Relaxed structures from a DFT study of Y in place of Hf at the head-to-tail 90° domain wall on (011) in polar orthorhombic (Pca21) Hf0.5Zr0.5O2

They can include metastable forms and reference structures, such as a clean host or a free molecule. Learned potentials proposed many of the starting structures, and made any amorphous part.

The defect with the wall at one place (Hf43O176YZr44, charge -1), relaxed in r2SCAN+rVV10:
264
Lattice="7.1427 5.2514 0 0 10.5027 0 3.5713 -0.0123 39.4817" pbc="T T T"
O 1.458 3.4 0.304
O 1.458 8.652 0.304
O 4.916 3.74 0.776
O 1.541 6.096 0.794
O 4.916 8.992 0.776
O 1.541 11.347 0.794
Zr 3.199 2.503 0.93
Zr 3.199 7.754 0.931
Zr 6.734 7.967 0.858
Zr 6.734 13.219 0.858
O 5.061 6.369 0.989
O 5.061 11.621 0.989
O 6.821 9.72 2.168
O 6.821 14.971 2.168
O 2.981 4.117 2.492
O 2.981 9.369 2.492
Hf 4.872 5.073 2.623
O 7.18 7.115 2.629
Hf 4.872 10.324 2.623
O 7.18 12.367 2.629
O 3.194 6.709 2.741
O 3.194 11.96 2.741
Hf 1.347 5.428 2.767
Hf 1.347 10.68 2.767
O 4.978 8.592 3.864
O 4.978 13.843 3.864
O 1.176 3.834 4.347
O 1.176 9.085 4.347
Zr 3.025 2.792 4.421
O 5.419 5.963 4.357
Zr 3.025 8.043 4.421
O 5.419 11.215 4.357
O 1.436 1.207 4.619
O 1.436 6.458 4.619
Zr 6.683 7.726 4.567
Zr 6.683 12.977 4.567
O 3.201 4.554 5.658
O 3.201 9.805 5.658
O 3.701 7.183 6.134
O 6.493 9.313 6.127
O 3.701 12.435 6.134
O 6.493 14.564 6.128
Hf 1.218 5.088 6.209
Hf 1.218 10.339 6.209
Hf 4.896 5.426 6.342
Hf 4.896 10.677 6.342
O 6.763 6.657 6.404
O 6.764 11.909 6.404
O 1.401 3.333 7.399
O 1.401 8.584 7.399
O 4.7 3.862 7.918
O 1.889 5.953 7.912
O 4.7 9.114 7.918
O 1.889 11.205 7.912
Zr 6.556 8.053 8.009
Zr 6.557 13.304 8.009
Zr 3.097 2.474 8.124
Zr 3.097 7.726 8.125
O 4.97 6.475 8.198
O 4.97 11.727 8.198
O 6.756 4.572 9.21
O 6.756 9.824 9.211
O 2.898 4.055 9.698
O 7.275 7.191 9.698
O 2.899 9.308 9.697
O 7.274 12.442 9.699
Hf 4.76 5.098 9.782
Hf 4.76 10.351 9.783
Hf 1.314 5.429 9.913
Hf 1.314 10.681 9.913
O 3.17 6.658 9.978
O 3.171 11.909 9.977
O 4.958 3.337 10.96
O 4.958 8.589 10.957
O 1.115 3.866 11.48
O 5.444 5.959 11.476
O 1.117 9.118 11.48
O 5.441 11.211 11.48
Zr 2.969 2.8 11.579
Zr 2.969 8.052 11.579
Zr 6.651 7.733 11.698
Zr 6.652 12.985 11.699
O 1.381 1.229 11.768
O 1.379 6.48 11.769
O 3.165 4.557 12.806
O 3.168 9.809 12.813
O 3.678 1.93 13.267
O 6.469 4.065 13.256
O 3.683 7.184 13.261
O 6.464 9.315 13.259
Hf 8.313 10.359 13.354
Hf 8.314 15.615 13.356
Hf 4.874 5.42 13.491
O 6.712 6.668 13.541
Hf 4.876 10.675 13.495
O 6.71 11.919 13.544
O 1.349 3.367 14.572
O 1.352 8.623 14.568
O 1.782 0.748 15.048
O 4.74 3.846 15.044
O 1.797 6 15.033
O 4.739 9.098 15.057
Zr 6.541 8.018 15.173
Zr 6.543 13.278 15.173
Zr 3.072 2.514 15.264
O 4.932 6.457 15.335
Zr 3.069 7.767 15.259
O 4.931 11.708 15.351
O 6.711 4.473 16.57
O 6.722 9.714 16.587
O 2.95 4.125 16.714
O 2.939 9.358 16.76
O 7.202 12.37 16.849
O 7.133 7.101 16.87
Hf 4.722 5.143 16.97
Hf 4.731 10.373 16.969
O 3.045 1.46 17.074
Hf 8.454 5.379 17.077
O 3.078 6.721 17.058
Hf 8.473 10.64 17.065
O 4.906 3.495 18.266
O 4.913 8.748 18.34
O 8.605 8.956 18.636
O 5.068 11.507 18.588
O 4.938 6.169 18.718
O 8.538 14.218 18.671
Zr 6.764 7.906 18.837
Zr 6.718 13.139 18.813
Zr 3.156 2.546 18.854
O 8.413 6.333 18.917
Zr 3.13 7.786 18.879
O 8.486 11.577 18.91
O 6.663 4.397 20.135
O 6.811 9.553 20.154
O 3.364 4.128 20.441
O 3.237 9.303 20.448
O 3.136 1.499 20.629
Hf 8.573 5.052 20.578
O 6.4 7.022 20.618
Hf 8.619 10.314 20.594
O 6.523 12.305 20.613
Hf 5.013 5.409 20.706
O 3.2 6.713 20.664
Y 5.012 10.611 20.653
O 8.553 8.594 21.898
O 8.505 13.866 21.93
O 5.188 3.808 22.299
O 8.13 5.955 22.341
Zr 3.349 2.745 22.374
Zr 3.306 7.999 22.38
O 5.158 8.987 22.383
O 8.18 11.21 22.358
Zr 6.835 7.712 22.526
Zr 6.811 12.942 22.538
O 4.917 6.394 22.566
O 4.909 11.726 22.647
O 3.186 4.489 23.686
O 3.17 9.759 23.681
O 2.665 1.9 24.124
O 6.998 4.047 24.134
O 2.714 7.137 24.14
O 7.018 9.298 24.121
Hf 5.146 5.066 24.167
Hf 5.146 10.313 24.158
Hf 8.615 5.394 24.297
Hf 8.633 10.641 24.315
O 6.737 6.651 24.366
O 6.772 11.882 24.383
O 4.979 3.312 25.416
O 4.983 8.577 25.44
O 4.512 5.928 25.907
O 8.807 9.075 25.925
O 4.504 11.18 25.898
O 8.808 14.323 25.919
Zr 6.956 8.021 25.971
Zr 6.96 13.269 25.972
Zr 3.277 2.442 26.071
Zr 3.284 7.699 26.09
O 8.53 6.429 26.173
O 8.547 11.684 26.185
O 6.766 4.524 27.238
O 6.77 9.78 27.24
O 3.474 4.031 27.698
Hf 8.757 5.07 27.749
O 6.261 7.155 27.697
O 3.469 9.285 27.704
O 6.257 12.407 27.694
Hf 8.762 10.32 27.754
O 3.194 1.39 27.949
Hf 5.065 5.399 27.876
Hf 5.062 10.651 27.867
O 3.203 6.639 27.96
O 8.566 8.568 28.981
O 8.565 13.819 28.979
Zr 3.411 2.768 29.541
O 5.259 3.831 29.491
O 8.089 5.932 29.475
Zr 3.411 8.022 29.547
O 5.259 9.083 29.489
O 8.089 11.184 29.477
Zr 6.867 7.7 29.657
O 4.985 11.688 29.746
Zr 6.867 12.95 29.656
O 4.988 6.439 29.752
O 3.212 4.531 30.799
O 3.211 9.783 30.801
O 7.06 4.035 31.269
Hf 5.205 5.075 31.324
O 9.847 7.16 31.263
O 7.06 9.287 31.269
Hf 5.205 10.327 31.322
O 9.845 12.412 31.265
Hf 8.652 5.404 31.449
Hf 8.653 10.655 31.449
O 6.789 6.643 31.529
O 6.787 11.894 31.527
O 5.015 3.327 32.554
O 5.014 8.578 32.552
O 4.539 5.939 33.042
O 4.539 11.19 33.042
Zr 6.998 8.021 33.12
O 8.839 9.085 33.054
Zr 6.998 13.273 33.119
O 8.839 14.337 33.055
Zr 3.314 2.459 33.231
Zr 3.314 7.711 33.232
O 8.577 6.443 33.322
O 8.576 11.694 33.322
O 6.805 4.508 34.424
O 6.805 9.759 34.424
O 3.489 4.045 34.829
O 6.299 7.146 34.829
O 3.489 9.297 34.829
O 6.3 12.397 34.83
Hf 8.798 5.088 34.903
Hf 8.797 10.339 34.903
Hf 5.088 5.393 35.029
Hf 5.088 10.645 35.028
O 3.253 1.406 35.09
O 3.253 6.657 35.09
O 8.625 8.614 36.17
O 8.625 13.866 36.17
O 5.199 3.805 36.63
O 8.217 5.998 36.61
O 5.199 9.056 36.63
O 8.217 11.249 36.61
Zr 3.417 2.731 36.72
Zr 3.417 7.982 36.72
Zr 6.89 7.754 36.789
Zr 6.89 13.005 36.789
O 5.025 6.406 36.895
O 5.025 11.657 36.894
O 10.37 9.665 38.212
O 10.37 14.916 38.212
O 7.019 4.111 38.29
O 7.019 9.363 38.291
O 9.985 7.06 38.444
O 9.985 12.312 38.444
Hf 5.238 5.093 38.512
Hf 5.238 10.345 38.512
Hf 8.635 5.386 38.613
O 6.903 6.722 38.598
Hf 8.635 10.637 38.613
O 6.903 11.974 38.598

The defect with the wall at one place (Hf43O176YZr44, charge -1), relaxed in r2SCAN+rVV10:
264
Lattice="7.1427 5.2514 0 0 10.5027 0 3.5713 -0.0123 39.4817" pbc="T T T"
O 1.462 3.399 0.313
O 1.462 8.65 0.313
O 4.919 3.738 0.785
O 1.549 6.093 0.805
O 4.919 8.99 0.785
O 1.549 11.344 0.805
Zr 3.202 2.5 0.941
Zr 3.202 7.751 0.941
Zr 6.738 7.966 0.867
Zr 6.738 13.218 0.867
O 5.065 6.367 0.999
O 5.065 11.619 0.999
O 6.826 9.718 2.178
O 6.826 14.969 2.178
O 2.986 4.113 2.503
O 2.986 9.364 2.503
Hf 4.876 5.069 2.633
O 7.187 7.113 2.639
Hf 4.877 10.32 2.633
O 7.187 12.365 2.639
Hf 1.352 5.424 2.777
O 3.2 6.704 2.752
Hf 1.352 10.676 2.777
O 3.2 11.955 2.752
O 4.985 8.587 3.874
O 4.985 13.838 3.874
Zr 3.031 2.786 4.433
O 1.182 3.829 4.359
O 5.427 5.957 4.367
Zr 3.031 8.038 4.433
O 1.182 9.08 4.359
O 5.427 11.209 4.367
O 1.443 1.201 4.63
O 1.443 6.452 4.63
Zr 6.689 7.72 4.578
Zr 6.689 12.971 4.578
O 3.208 4.548 5.669
O 3.208 9.8 5.669
O 3.71 7.177 6.146
O 6.499 9.305 6.14
O 3.71 12.429 6.145
O 6.499 14.556 6.14
Hf 1.224 5.081 6.22
Hf 1.224 10.332 6.22
Hf 4.904 5.419 6.353
O 6.771 6.65 6.416
Hf 4.904 10.67 6.353
O 6.772 11.901 6.415
O 1.41 3.323 7.409
O 1.41 8.575 7.409
O 4.707 3.855 7.931
O 1.9 5.944 7.924
O 4.707 9.107 7.931
O 1.9 11.195 7.924
Zr 6.565 8.045 8.02
Zr 6.565 13.296 8.021
Zr 3.105 2.464 8.137
Zr 3.105 7.715 8.137
O 4.979 6.466 8.211
O 4.98 11.718 8.211
O 6.767 4.565 9.219
O 6.766 9.817 9.219
O 2.904 4.041 9.709
O 7.29 7.184 9.71
O 2.905 9.293 9.709
O 7.29 12.435 9.711
Hf 4.767 5.085 9.794
Hf 4.768 10.337 9.794
Hf 1.324 5.42 9.925
Hf 1.324 10.671 9.925
O 3.182 6.646 9.992
O 3.183 11.897 9.991
O 4.973 3.319 10.96
O 4.972 8.571 10.959
O 1.116 3.86 11.495
O 5.463 5.944 11.489
O 1.118 9.113 11.497
O 5.463 11.195 11.491
Zr 2.978 2.793 11.592
Zr 2.978 8.045 11.592
Zr 6.663 7.714 11.707
Zr 6.665 12.967 11.709
O 1.394 1.219 11.782
O 1.393 6.47 11.783
O 3.184 4.569 12.773
O 3.186 9.822 12.777
O 3.706 1.934 13.279
O 6.462 4.043 13.275
O 3.709 7.186 13.276
O 6.459 9.291 13.276
Hf 8.325 10.337 13.363
Hf 8.328 15.593 13.366
Hf 4.879 5.421 13.498
Hf 4.882 10.675 13.496
O 6.739 6.641 13.559
O 6.739 11.895 13.562
O 1.388 3.317 14.522
O 1.39 8.576 14.52
O 1.886 5.938 15.05
O 1.877 0.692 15.063
O 4.674 3.861 15.06
O 4.677 9.107 15.066
Zr 6.539 8.038 15.158
Zr 6.539 13.3 15.159
Zr 3.076 2.469 15.291
Zr 3.072 7.715 15.286
O 4.949 6.475 15.351
O 4.947 11.729 15.354
O 6.727 4.562 16.365
O 6.738 9.798 16.365
O 2.883 4.048 16.834
O 7.306 12.448 16.819
Hf 4.731 5.097 16.94
O 7.247 7.181 16.851
O 2.886 9.288 16.857
Hf 4.74 10.342 16.924
O 3.136 1.394 17.144
Hf 8.433 5.411 17.082
O 3.151 6.649 17.128
Hf 8.441 10.667 17.073
O 4.907 3.369 18.167
O 4.91 8.662 18.253
O 5.463 11.275 18.522
O 5.367 5.99 18.629
O 8.292 9.106 18.628
O 8.248 14.352 18.604
Zr 2.949 2.765 18.766
Zr 2.928 8.024 18.765
Zr 6.635 12.986 18.84
O 8.477 6.44 18.939
Zr 6.64 7.743 18.866
O 8.519 11.699 18.93
O 3.144 4.471 20.157
O 2.996 9.612 20.191
O 6.479 4.052 20.366
O 3.49 1.884 20.478
O 3.596 7.096 20.463
O 6.619 9.212 20.451
Hf 8.253 5.083 20.565
Hf 8.306 10.36 20.568
Y 4.873 10.568 20.626
Hf 4.879 5.381 20.658
O 6.624 6.66 20.664
O 6.716 11.944 20.67
O 8.544 8.705 21.927
O 8.459 13.936 21.916
O 4.995 3.75 22.304
O 8.477 6.121 22.31
O 8.61 11.373 22.309
Zr 3.219 2.654 22.427
Zr 6.762 7.794 22.407
Zr 3.166 7.894 22.399
O 5.005 8.914 22.398
Zr 6.69 13.03 22.433
O 4.859 6.322 22.509
O 4.88 11.664 22.608
O 3.109 9.669 23.745
O 3.144 4.394 23.809
O 6.958 9.396 24.047
O 6.926 4.144 24.052
Hf 5.051 10.3 24.144
O 2.768 1.814 24.207
Hf 5.056 5.092 24.167
O 6.761 6.744 24.244
O 2.855 7.054 24.211
O 6.839 11.996 24.239
Hf 8.583 5.412 24.28
Hf 8.618 10.664 24.285
O 4.984 3.337 25.447
O 4.977 8.601 25.477
O 4.593 5.969 25.936
Zr 6.92 8.015 25.948
O 8.758 9.05 25.921
O 4.584 11.22 25.905
Zr 6.925 13.265 25.943
O 8.763 14.302 25.903
Zr 3.271 2.469 26.094
Zr 3.274 7.715 26.117
O 8.493 6.415 26.157
O 8.523 11.668 26.159
O 6.761 4.509 27.261
O 6.763 9.766 27.262
O 3.46 4.057 27.694
Hf 8.731 5.075 27.745
O 6.288 7.155 27.705
O 3.451 9.311 27.698
Hf 8.737 10.322 27.749
O 6.288 12.405 27.694
O 3.188 1.407 27.937
Hf 5.071 5.407 27.888
Hf 5.066 10.659 27.866
O 3.192 6.653 27.957
O 8.57 8.582 28.999
O 8.567 13.832 28.996
Zr 3.403 2.776 29.546
O 5.25 3.832 29.496
O 8.098 5.943 29.479
O 5.25 9.085 29.492
O 8.094 11.193 29.48
Zr 3.402 8.033 29.554
Zr 6.866 7.712 29.659
O 4.983 11.693 29.741
Zr 6.866 12.959 29.654
O 4.987 6.446 29.754
O 3.213 4.535 30.812
O 3.211 9.787 30.814
O 7.056 4.046 31.274
Hf 5.203 5.082 31.33
O 9.854 7.163 31.269
O 7.055 9.299 31.274
Hf 5.202 10.336 31.325
O 9.851 12.415 31.271
Hf 8.65 5.41 31.453
O 6.79 6.653 31.529
Hf 8.651 10.661 31.452
O 6.786 11.905 31.527
O 5.015 3.335 32.564
O 5.015 8.587 32.561
O 4.545 5.947 33.049
O 4.545 11.198 33.048
Zr 6.996 8.027 33.125
O 8.837 9.088 33.059
Zr 6.997 13.277 33.124
O 8.837 14.34 33.06
Zr 3.314 2.465 33.237
Zr 3.315 7.718 33.238
O 8.578 6.446 33.326
O 8.576 11.697 33.325
O 6.807 4.511 34.434
O 6.807 9.762 34.434
O 3.489 4.051 34.835
O 6.304 7.148 34.837
O 3.49 9.302 34.835
O 6.305 12.4 34.837
Hf 8.798 5.092 34.909
Hf 8.798 10.343 34.909
Hf 5.089 5.397 35.035
Hf 5.089 10.649 35.034
O 3.255 1.411 35.095
O 3.254 6.663 35.095
O 8.627 8.619 36.179
O 8.628 13.871 36.179
O 5.199 3.805 36.638
O 8.223 6.003 36.618
O 5.199 9.057 36.638
O 8.223 11.254 36.618
Zr 3.417 2.733 36.728
Zr 3.417 7.984 36.728
Zr 6.892 7.757 36.796
Zr 6.892 13.008 36.796
O 5.027 6.406 36.901
O 5.027 11.658 36.901
O 10.372 9.665 38.222
O 10.372 14.916 38.223
O 7.022 4.115 38.296
O 7.022 9.366 38.296
Hf 5.24 5.094 38.52
O 9.991 7.061 38.454
Hf 5.24 10.345 38.52
O 9.991 12.312 38.454
Hf 8.637 5.387 38.621
O 6.907 6.725 38.606
Hf 8.638 10.639 38.621
O 6.907 11.976 38.606

The defect with the wall at one place (Hf43O176YZr44, charge -1), relaxed in r2SCAN+rVV10:
264
Lattice="7.1427 5.2514 0 0 10.5027 0 3.5713 -0.0123 39.4817" pbc="T T T"
O 1.447 3.398 0.311
O 1.447 8.649 0.311
O 4.901 3.741 0.782
O 1.543 6.09 0.804
O 4.901 8.992 0.782
O 1.543 11.341 0.804
Zr 3.185 2.498 0.942
Zr 3.185 7.749 0.942
Zr 6.721 7.97 0.864
Zr 6.721 13.222 0.864
O 5.049 6.37 0.997
O 5.049 11.621 0.997
O 6.81 9.721 2.174
O 6.81 14.972 2.174
O 2.971 4.111 2.503
O 2.971 9.362 2.503
Hf 4.86 5.07 2.631
O 7.176 7.116 2.635
Hf 4.86 10.321 2.631
O 7.176 12.368 2.635
Hf 1.337 5.425 2.776
O 3.187 6.702 2.753
Hf 1.337 10.676 2.776
O 3.187 11.953 2.753
O 4.971 8.587 3.871
O 4.971 13.838 3.871
Zr 3.017 2.787 4.431
O 1.168 3.83 4.357
O 5.415 5.957 4.365
Zr 3.018 8.038 4.432
O 1.168 9.081 4.357
O 5.415 11.208 4.365
O 1.429 1.202 4.629
O 1.429 6.453 4.629
Zr 6.675 7.72 4.575
Zr 6.675 12.971 4.575
O 3.196 4.549 5.667
O 3.196 9.8 5.666
O 3.699 7.178 6.144
O 6.487 9.305 6.138
O 3.698 12.429 6.144
O 6.487 14.556 6.138
Hf 1.212 5.081 6.218
Hf 1.211 10.332 6.218
Hf 4.892 5.419 6.351
O 6.759 6.65 6.414
Hf 4.892 10.671 6.351
O 6.759 11.901 6.414
O 1.398 3.323 7.406
O 1.398 8.574 7.406
O 4.695 3.855 7.929
O 1.889 5.943 7.922
O 4.695 9.107 7.929
O 1.889 11.195 7.922
Zr 6.553 8.045 8.019
Zr 6.554 13.296 8.019
Zr 3.093 2.464 8.135
Zr 3.093 7.715 8.136
O 4.968 6.467 8.21
O 4.968 11.718 8.209
O 6.756 4.566 9.216
O 6.756 9.818 9.216
O 2.893 4.041 9.708
O 7.281 7.184 9.709
O 2.893 9.293 9.708
O 7.281 12.436 9.709
Hf 4.757 5.085 9.793
Hf 4.757 10.337 9.792
Hf 1.314 5.42 9.924
Hf 1.314 10.672 9.924
O 3.172 6.646 9.99
O 3.172 11.897 9.99
O 4.963 3.318 10.956
O 4.963 8.57 10.955
O 1.106 3.861 11.494
O 5.455 5.942 11.487
O 1.107 9.114 11.495
O 5.455 11.194 11.488
Zr 2.968 2.794 11.59
Zr 2.967 8.046 11.59
Zr 6.653 7.713 11.706
Zr 6.655 12.966 11.708
O 1.385 1.219 11.781
O 1.384 6.47 11.782
O 3.175 4.57 12.769
O 3.177 9.824 12.771
O 3.702 1.936 13.276
O 6.449 4.039 13.272
O 3.704 7.188 13.273
O 6.448 9.288 13.273
Hf 8.315 10.334 13.361
Hf 8.317 15.59 13.364
Hf 4.871 5.421 13.497
Hf 4.874 10.675 13.494
O 6.732 6.64 13.558
O 6.731 11.893 13.56
O 1.383 3.311 14.512
O 1.384 8.569 14.507
O 1.885 5.935 15.047
O 1.875 0.689 15.06
O 4.66 3.866 15.062
O 4.661 9.112 15.064
Zr 6.529 8.041 15.157
Zr 6.53 13.303 15.157
Zr 3.07 2.464 15.285
O 4.942 6.477 15.349
Zr 3.065 7.71 15.281
O 4.942 11.73 15.351
O 6.726 4.581 16.326
O 6.738 9.817 16.325
O 2.867 4.042 16.837
O 7.25 7.191 16.849
O 7.309 12.459 16.816
Hf 4.729 5.092 16.937
O 2.859 9.28 16.854
Hf 4.732 10.334 16.919
O 3.141 1.386 17.141
Hf 8.421 5.421 17.075
O 3.155 6.637 17.126
Hf 8.43 10.675 17.063
O 4.927 3.346 18.121
O 4.925 8.617 18.171
O 5.505 11.24 18.518
O 5.422 5.953 18.637
O 8.237 9.122 18.626
O 8.175 14.371 18.601
Zr 2.937 2.793 18.739
Zr 2.914 8.047 18.737
Zr 6.628 12.964 18.848
O 8.478 6.47 18.932
Zr 6.631 7.72 18.873
O 8.513 11.726 18.921
O 3.134 4.565 19.969
O 3.002 9.721 19.975
O 6.43 4.028 20.446
O 3.668 7.178 20.442
O 3.566 1.976 20.455
Hf 8.266 5.077 20.526
O 6.548 9.209 20.46
Hf 8.299 10.348 20.521
Y 4.848 10.611 20.623
Hf 4.847 5.406 20.651
O 6.684 6.635 20.717
O 6.763 11.925 20.714
O 8.46 13.876 21.818
O 8.495 8.659 21.868
O 4.711 3.845 22.245
O 8.868 5.996 22.24
O 8.94 11.23 22.232
Zr 6.551 7.973 22.343
O 4.769 9.013 22.344
Zr 6.504 13.237 22.339
Zr 3.067 2.493 22.438
Zr 3.058 7.753 22.419
O 4.926 6.401 22.515
O 4.947 11.738 22.616
O 6.705 4.41 23.837
O 6.727 9.666 23.878
O 2.952 4.077 24.011
O 2.923 9.34 23.96
Hf 4.719 5.109 24.14
O 7.105 7.055 24.081
Hf 4.716 10.343 24.137
O 7.185 12.338 24.056
Hf 8.447 5.369 24.239
O 3.077 6.708 24.238
Hf 8.467 10.627 24.223
O 3.031 1.437 24.255
O 4.932 3.414 25.455
O 4.914 8.674 25.481
O 4.904 6.11 25.905
O 8.583 8.955 25.927
O 4.928 11.371 25.892
O 8.585 14.213 25.915
Zr 3.169 2.524 26.007
Zr 3.167 7.763 26.021
Zr 6.769 7.93 25.972
Zr 6.774 13.168 25.959
O 8.439 6.333 26.102
O 8.466 11.579 26.091
O 6.698 4.418 27.331
O 6.7 9.675 27.338
O 3.387 4.131 27.622
O 3.381 9.382 27.625
Hf 8.634 5.065 27.733
Hf 8.638 10.316 27.735
O 3.201 1.476 27.824
O 3.196 6.725 27.838
O 6.38 7.076 27.765
O 6.397 12.321 27.76
Hf 5.036 5.413 27.865
Hf 5.033 10.669 27.854
O 8.554 8.595 29.024
O 8.553 13.847 29.026
Zr 3.356 2.767 29.522
O 5.195 3.802 29.482
O 8.146 5.965 29.488
Zr 3.356 8.021 29.527
O 5.194 9.056 29.482
O 8.147 11.215 29.491
O 4.944 6.426 29.729
Zr 6.844 7.72 29.675
O 4.944 11.677 29.721
Zr 6.846 12.969 29.672
O 3.193 4.516 30.825
O 3.192 9.769 30.826
O 7.027 4.061 31.264
Hf 5.165 5.078 31.321
O 9.861 7.156 31.266
O 7.027 9.312 31.264
Hf 5.166 10.331 31.318
O 9.859 12.408 31.268
Hf 8.638 5.409 31.451
O 6.766 6.658 31.517
Hf 8.64 10.659 31.452
O 6.764 11.909 31.516
O 5.002 3.34 32.573
O 5.002 8.592 32.571
O 4.534 5.949 33.045
O 4.534 11.2 33.045
Zr 6.973 8.027 33.124
O 8.813 9.083 33.056
Zr 6.974 13.278 33.124
O 8.813 14.335 33.056
Zr 3.297 2.468 33.231
Zr 3.298 7.72 33.232
O 8.56 6.445 33.318
O 8.559 11.696 33.319
O 6.791 4.509 34.439
O 6.791 9.76 34.439
O 3.469 4.055 34.831
O 6.293 7.145 34.835
O 3.469 9.306 34.831
O 6.293 12.397 34.835
Hf 8.779 5.094 34.906
Hf 8.779 10.346 34.906
Hf 5.071 5.396 35.031
Hf 5.071 10.648 35.031
O 3.239 1.415 35.088
O 3.239 6.666 35.088
O 8.611 8.623 36.18
O 8.612 13.874 36.18
O 5.178 3.803 36.634
O 8.215 6.008 36.616
O 5.178 9.054 36.634
O 8.215 11.259 36.616
Zr 3.397 2.731 36.725
Zr 3.397 7.983 36.725
Zr 6.875 7.76 36.794
Zr 6.875 13.011 36.793
O 5.011 6.404 36.897
O 5.011 11.656 36.897
O 10.355 9.663 38.224
O 10.355 14.914 38.224
O 7.004 4.121 38.288
O 7.004 9.372 38.288
Hf 5.222 5.094 38.517
O 9.981 7.058 38.454
Hf 5.222 10.346 38.517
O 9.981 12.309 38.454
Hf 8.621 5.389 38.619
O 6.893 6.73 38.602
Hf 8.621 10.64 38.619
O 6.893 11.982 38.602
